Relaxed structures from a DFT study of one Sn atom on free-standing monolayer 1T-SnS2 with two S vacancies, one in each face and as close as they can be

They can include metastable forms and reference structures, such as a clean host or a free molecule. Learned potentials proposed many of the starting structures, and made any amorphous part.

A slab (S30Sn17), relaxed in r2SCAN+rVV10:
47
Lattice="14.6204 0 0 -7.3102 12.6617 0 0 0 17" pbc="T T F"
S 1.05 3.011 6.275
S 11.676 2.73 6.5
S -4.483 11.954 6.6
S 8.092 2.68 6.748
S -0.933 5.91 6.669
S 9.989 5.855 6.806
S 2.847 5.995 6.777
S -2.761 8.968 6.82
S -0.857 12.152 6.804
S 4.51 2.638 6.86
S 6.376 5.889 6.93
S 0.994 9.042 6.879
S 8.117 8.96 6.989
S 2.939 12.048 7.086
S 4.65 9.207 7.204
Sn -0.77 1.583 7.377
Sn 9.949 1.661 8.048
Sn 0.931 4.763 8.02
Sn -2.699 4.726 8.094
Sn 2.571 1.61 8.235
Sn -0.925 7.924 8.246
Sn -2.729 11.11 8.23
Sn -6.205 11.153 8.167
Sn 6.318 1.587 8.31
Sn 4.535 4.756 8.305
Sn 8.21 4.754 8.299
Sn -4.534 7.894 8.343
Sn 2.696 7.89 8.411
Sn 0.854 11.106 8.358
Sn 6.416 7.891 8.561
Sn 4.363 10.902 8.995
S -0.852 3.422 9.286
S 10.141 3.612 9.622
S 8.272 0.6 9.716
S 2.659 3.876 9.693
S -2.717 6.742 9.703
S 0.822 6.756 9.683
S -0.985 10.024 9.743
S 4.616 0.463 9.753
S 6.402 3.699 9.764
S -4.527 10.019 9.761
S 12.289 0.383 9.884
S 4.533 6.818 9.876
S 8.309 6.789 9.865
S 2.43 9.91 10.067
S 6.121 9.757 10.438
Sn 7.21 12.073 10.726

A slab (S30Sn17), relaxed in r2SCAN+rVV10:
47
Lattice="14.6204 0 0 -7.3102 12.6617 0 0 0 17" pbc="T T F"
S 1.127 3.013 6.468
S 11.609 2.779 6.749
S -0.951 5.861 6.977
S 2.854 5.986 7.024
S -4.525 12.005 7.01
S 4.545 2.628 7.134
S 8.154 2.636 7.122
S 9.929 5.907 7.057
S -2.781 8.978 7.14
S 6.379 5.871 7.195
S 0.953 9.022 7.169
S -0.876 12.14 7.151
Sn -0.79 1.587 7.318
S 8.121 9.015 7.288
S 2.889 12.043 7.329
S 4.606 9.147 7.386
Sn 0.991 4.762 8.256
Sn 11.805 4.784 8.299
Sn 2.59 1.567 8.418
Sn 10.059 1.591 8.477
Sn 6.346 1.579 8.635
Sn 4.554 4.747 8.578
Sn 8.19 4.745 8.581
Sn -0.94 7.934 8.553
Sn 10.028 7.936 8.638
Sn -2.774 11.119 8.577
Sn 2.708 7.893 8.663
Sn -6.368 11.137 8.715
Sn 0.863 11.097 8.667
Sn 6.386 7.918 8.815
Sn 4.438 10.905 9.178
S -0.792 3.301 9.453
S 10.178 3.661 9.915
S 2.648 3.852 9.941
S 0.821 6.735 9.94
S 4.54 0.519 10.049
S 12.087 0.504 10.038
S -2.734 6.73 9.968
S 8.282 0.577 10.065
S 6.4 3.699 10.072
S 4.523 6.793 10.124
S 8.278 6.788 10.135
S -4.538 10.015 10.125
S -0.985 10.02 10.064
S 2.508 9.915 10.307
S 6.274 9.859 10.449
Sn 0.063 1.051 10.532

A slab (S30Sn17), relaxed in r2SCAN+rVV10:
47
Lattice="14.6204 0 0 -7.3102 12.6617 0 0 0 17" pbc="T T F"
S 0.86 2.921 6.149
S 4.821 2.966 6.346
S 11.682 2.623 6.754
S -1 5.901 6.776
S 2.8 5.894 6.793
S 10.013 5.875 6.948
S 6.541 6.06 6.904
S 8.249 2.651 6.991
S -4.5 12.201 6.976
Sn 2.829 1.919 7.109
S -2.777 9.041 7.083
S 0.922 8.991 7.075
S -0.951 11.97 7.085
S 4.641 9.182 7.201
S 2.763 12.031 7.155
S 8.183 9.344 7.294
Sn 13.665 1.392 7.78
Sn 0.857 4.721 8.004
Sn 4.717 4.856 8.11
Sn 11.87 4.694 8.266
Sn 8.248 4.767 8.407
Sn 6.361 1.604 8.493
Sn 10.019 1.557 8.462
Sn -4.551 7.929 8.541
Sn -0.922 7.874 8.452
Sn 2.715 7.864 8.493
Sn 6.437 8.02 8.59
Sn -2.719 11.066 8.643
Sn 0.845 11.071 8.6
Sn 4.343 10.994 8.935
Sn -6.281 11.257 9.034
S 2.657 3.143 9.264
S -0.794 3.418 9.409
S 6.316 3.924 9.828
S 0.893 6.571 9.778
S 11.944 0.573 9.871
S 10.107 3.699 9.851
S -2.65 6.692 9.874
S 4.554 6.754 9.857
S 8.258 0.524 10.006
S 8.239 6.832 9.956
S -0.909 9.889 10.033
S -4.448 9.922 10.174
S 2.557 9.9 10.176
S 6.316 10.032 10.215
S 4.499 0.317 10.305
Sn 2.191 0.919 10.851

A slab (S30Sn17), relaxed in r2SCAN+rVV10:
47
Lattice="14.6204 0 0 -7.3102 12.6617 0 0 0 17" pbc="T T F"
S 1.044 2.822 6.16
S 11.726 2.747 6.348
S 4.774 2.762 6.43
S -0.963 5.848 6.484
S -4.638 12.07 6.549
S 8.209 2.661 6.627
S 2.798 5.933 6.593
S 9.973 5.907 6.635
S -0.888 12.13 6.63
S 6.415 5.918 6.737
S -2.848 9.012 6.652
S 0.953 9.009 6.731
S 8.101 9.172 6.946
S 2.888 11.95 6.925
S 4.567 9.135 7.041
Sn 13.704 1.499 7.337
Sn 2.875 1.73 7.593
Sn 0.888 4.73 7.848
Sn 11.879 4.728 7.939
Sn 6.419 1.592 8.083
Sn 10.035 1.611 8.065
Sn 4.577 4.789 8.066
Sn 8.234 4.764 8.13
Sn -0.953 7.904 8.078
Sn -2.726 11.097 8.093
Sn 10.041 7.926 8.203
Sn 0.84 11.08 8.214
Sn 2.665 7.855 8.256
Sn -6.244 11.229 8.322
Sn 6.378 7.896 8.426
Sn 4.303 10.9 8.81
S -0.858 3.404 9.15
S 2.681 3.616 9.335
S 4.473 0.6 9.409
S 6.373 3.691 9.545
S 10.123 3.757 9.534
S 0.83 6.683 9.529
S -2.737 6.759 9.53
S 8.129 0.528 9.621
S -0.996 10.04 9.603
S 4.433 6.71 9.722
S 8.311 6.787 9.716
S -4.475 10.038 9.692
S 12.154 0.418 9.816
S 2.4 9.869 9.916
S 6.059 9.821 10.307
Sn 6.992 12.128 10.84

A slab (S30Sn17), relaxed in r2SCAN+rVV10:
47
Lattice="14.6204 0 0 -7.3102 12.6617 0 0 0 17" pbc="T T F"
Sn 13.732 1.457 6.331
S 1.133 2.957 6.878
S 11.652 2.779 7.133
S -0.936 5.886 7.318
S -4.543 12.113 7.306
S 4.581 2.646 7.384
S 8.216 2.61 7.43
S 10.02 5.842 7.413
S 2.794 5.933 7.358
S -2.783 8.991 7.418
S -0.879 12.141 7.436
S 6.404 5.841 7.468
S 8.142 8.923 7.5
S 0.941 9.023 7.471
S 4.595 9.099 7.641
S 2.915 12.029 7.614
Sn 2.666 1.615 8.706
Sn 0.914 4.777 8.682
Sn 10.114 1.569 8.844
Sn -2.703 4.733 8.763
Sn -2.796 11.12 8.844
Sn 6.382 1.591 8.896
Sn 4.564 4.747 8.851
Sn 8.235 4.728 8.884
Sn -0.942 7.949 8.865
Sn 10.037 7.905 8.912
Sn 8.171 11.049 8.901
Sn 2.712 7.886 8.954
Sn 0.864 11.092 8.961
Sn 6.387 7.883 9.059
Sn -0.415 1.241 9.174
Sn 4.431 10.906 9.417
S -0.829 3.628 10.146
S 2.683 3.761 10.224
S 4.485 0.56 10.293
S 6.404 3.687 10.348
S 10.14 3.662 10.284
S -2.729 6.811 10.304
S 0.852 6.803 10.293
S 12.059 0.518 10.402
S 8.265 0.553 10.364
S 4.531 6.774 10.405
S 8.267 6.793 10.416
S -4.597 10.05 10.351
S -1.004 10.048 10.355
S 2.535 9.929 10.595
S 6.28 9.849 10.669

A slab (S30Sn17), relaxed in r2SCAN+rVV10:
47
Lattice="14.6204 0 0 -7.3102 12.6617 0 0 0 17" pbc="T T F"
Sn -1.128 3.673 6.071
S -4.205 11.989 7.26
S 0.836 2.794 7.378
S 8.197 8.653 7.506
S 4.592 2.578 7.745
S -0.951 5.702 7.717
S 2.759 5.809 7.694
S -2.655 8.834 7.659
S -0.748 12.085 7.727
S 10.11 5.646 7.79
S 6.395 5.725 7.772
S 0.935 8.951 7.793
S 8.304 2.533 7.871
S 11.938 2.523 7.888
S 4.538 9.051 7.866
S 2.905 12.049 8.002
Sn -6.367 11.078 8.424
Sn -2.743 11.039 8.999
Sn 2.724 1.381 9.089
Sn 0.967 4.674 9.132
Sn 10.031 7.882 9.089
Sn 6.378 1.521 9.237
Sn 4.561 4.676 9.205
Sn 2.738 7.825 9.22
Sn 6.396 7.906 9.212
Sn 8.204 4.693 9.258
Sn -0.925 7.955 9.267
Sn 0.886 11.023 9.308
Sn -0.738 1.458 9.398
Sn 11.867 4.687 9.36
Sn 10.008 1.462 9.484
Sn 4.411 10.899 9.715
S -4.744 10.131 10.292
S 4.592 0.378 10.606
S 2.713 3.736 10.629
S 0.855 6.757 10.613
S 8.262 6.845 10.641
S 6.391 3.633 10.708
S -0.849 3.712 10.7
S 4.582 6.795 10.661
S -2.784 6.862 10.661
S -1.034 10.012 10.674
S 6.422 9.978 10.689
S 8.14 0.455 10.813
S 10.055 3.65 10.794
S 11.805 0.438 10.929
S 2.549 9.836 10.897

A slab (S30Sn17), relaxed in r2SCAN+rVV10:
47
Lattice="14.6204 0 0 -7.3102 12.6617 0 0 0 17" pbc="T T F"
Sn 5.014 11.266 6.474
S 1.012 2.709 6.705
S 4.792 2.755 6.722
S -0.95 5.833 6.905
S 2.768 5.842 6.892
S 4.624 8.746 6.925
S 0.917 8.969 6.943
S -0.914 12.127 6.923
S 2.622 12.23 6.87
S 11.817 2.649 6.965
S 8.316 2.675 6.999
S 6.494 5.912 7.049
S -2.806 8.982 7.016
S -4.63 12.121 7.001
S 10.045 5.898 7.051
S 8.137 9.241 7.384
Sn 2.945 1.703 7.928
Sn 13.732 1.535 8.302
Sn 0.926 4.733 8.267
Sn 4.613 4.779 8.349
Sn 6.46 1.595 8.363
Sn -2.722 4.758 8.433
Sn -0.919 7.919 8.411
Sn 2.73 7.907 8.415
Sn -2.744 11.118 8.421
Sn 0.918 11.079 8.392
Sn 10.088 1.585 8.525
Sn 8.256 4.763 8.495
Sn -4.56 7.95 8.597
Sn 6.402 7.927 8.674
Sn -6.351 11.176 9.142
Sn 4.721 11.148 9.322
S 4.508 0.633 9.741
S 2.735 3.543 9.67
S -0.82 3.661 9.779
S 0.918 6.805 9.823
S 8.185 0.528 9.876
S 6.371 3.678 9.862
S 10.088 3.72 9.941
S -2.675 6.829 9.932
S 4.495 6.754 9.922
S -0.882 10.043 9.859
S 8.259 6.826 10.045
S 2.635 9.964 9.976
S -4.318 9.975 10.137
S 11.69 0.691 10.295
S 6.289 9.692 10.526

A slab (S30Sn17), relaxed in r2SCAN+rVV10:
47
Lattice="14.6204 0 0 -7.3102 12.6617 0 0 0 17" pbc="T T F"
S 1.008 2.821 6.329
S 4.753 2.741 6.404
S 8.292 2.621 6.643
S 11.884 2.621 6.645
S -0.978 5.877 6.583
S 2.758 5.896 6.596
S -0.976 12.116 6.635
S -4.769 12.151 6.597
S 6.437 5.867 6.706
S 10.018 5.86 6.694
S -2.85 9.008 6.717
S 0.885 8.983 6.653
S 2.804 12.11 6.707
S 4.606 8.909 6.777
S 8.118 9.042 6.853
Sn 2.857 1.763 7.581
Sn 7.704 11.43 7.828
Sn 0.902 4.786 7.941
Sn 6.425 1.578 8.038
Sn 4.577 4.785 8.045
Sn -0.882 1.62 8.092
Sn 8.231 4.721 8.132
Sn -2.748 4.765 8.085
Sn -0.946 7.941 8.117
Sn 2.725 7.923 8.15
Sn 0.907 11.079 8.105
Sn 10.084 1.549 8.154
Sn 9.991 7.938 8.238
Sn -2.823 11.1 8.157
Sn 6.376 7.893 8.317
Sn 4.624 11.056 8.296
S 4.376 0.641 9.385
S 2.694 3.57 9.358
S 6.349 3.647 9.527
S -0.853 3.745 9.497
S 0.885 6.828 9.533
S 8.167 0.53 9.564
S 10.072 3.679 9.579
S 4.496 6.737 9.642
S -2.732 6.827 9.587
S 2.708 10.025 9.617
S -0.926 10.06 9.572
S 11.832 0.558 9.694
S 8.224 6.783 9.681
S -4.362 9.892 9.868
S 6.156 9.715 10.121
Sn -6.442 11.212 10.671

A slab (S30Sn17), relaxed in r2SCAN+rVV10:
47
Lattice="14.6204 0 0 -7.3102 12.6617 0 0 0 17" pbc="T T F"
S -4.348 12.145 6.32
S 4.764 2.765 6.4
S 0.841 2.474 6.599
S 2.707 5.779 6.633
S 6.429 5.888 6.641
S -2.695 8.895 6.578
S 8.225 8.992 6.632
S -0.811 12.122 6.592
S 8.313 2.661 6.705
S -0.921 5.707 6.716
S 10.1 5.762 6.691
S 0.925 8.956 6.651
S 4.591 9.054 6.704
S 2.72 12.218 6.775
S 11.907 2.525 6.857
Sn 2.969 1.613 7.577
Sn 13.769 0.972 7.835
Sn -2.7 11.069 7.935
Sn 6.445 1.591 8.043
Sn 4.592 4.795 8.036
Sn 8.218 4.786 8.13
Sn -4.544 7.917 8.079
Sn -0.893 7.891 8.114
Sn 2.752 7.928 8.102
Sn 6.397 7.978 8.15
Sn -6.337 11.103 8.065
Sn 0.927 11.08 8.148
Sn 0.905 4.687 8.157
Sn 11.884 4.702 8.238
Sn 10.037 1.594 8.319
Sn 4.59 11.159 8.294
S 4.449 0.567 9.354
S 2.759 3.491 9.383
S 6.346 3.694 9.525
S -0.943 10.034 9.529
S -4.488 10.074 9.483
S 8.092 0.544 9.641
S 4.556 6.829 9.561
S -2.751 6.904 9.584
S 0.952 6.851 9.57
S 8.236 6.904 9.574
S 2.74 10.014 9.614
S 9.999 3.752 9.681
S 6.421 9.988 9.685
S -0.912 3.957 9.867
S 11.498 0.496 10.125
Sn -0.817 1.497 10.68
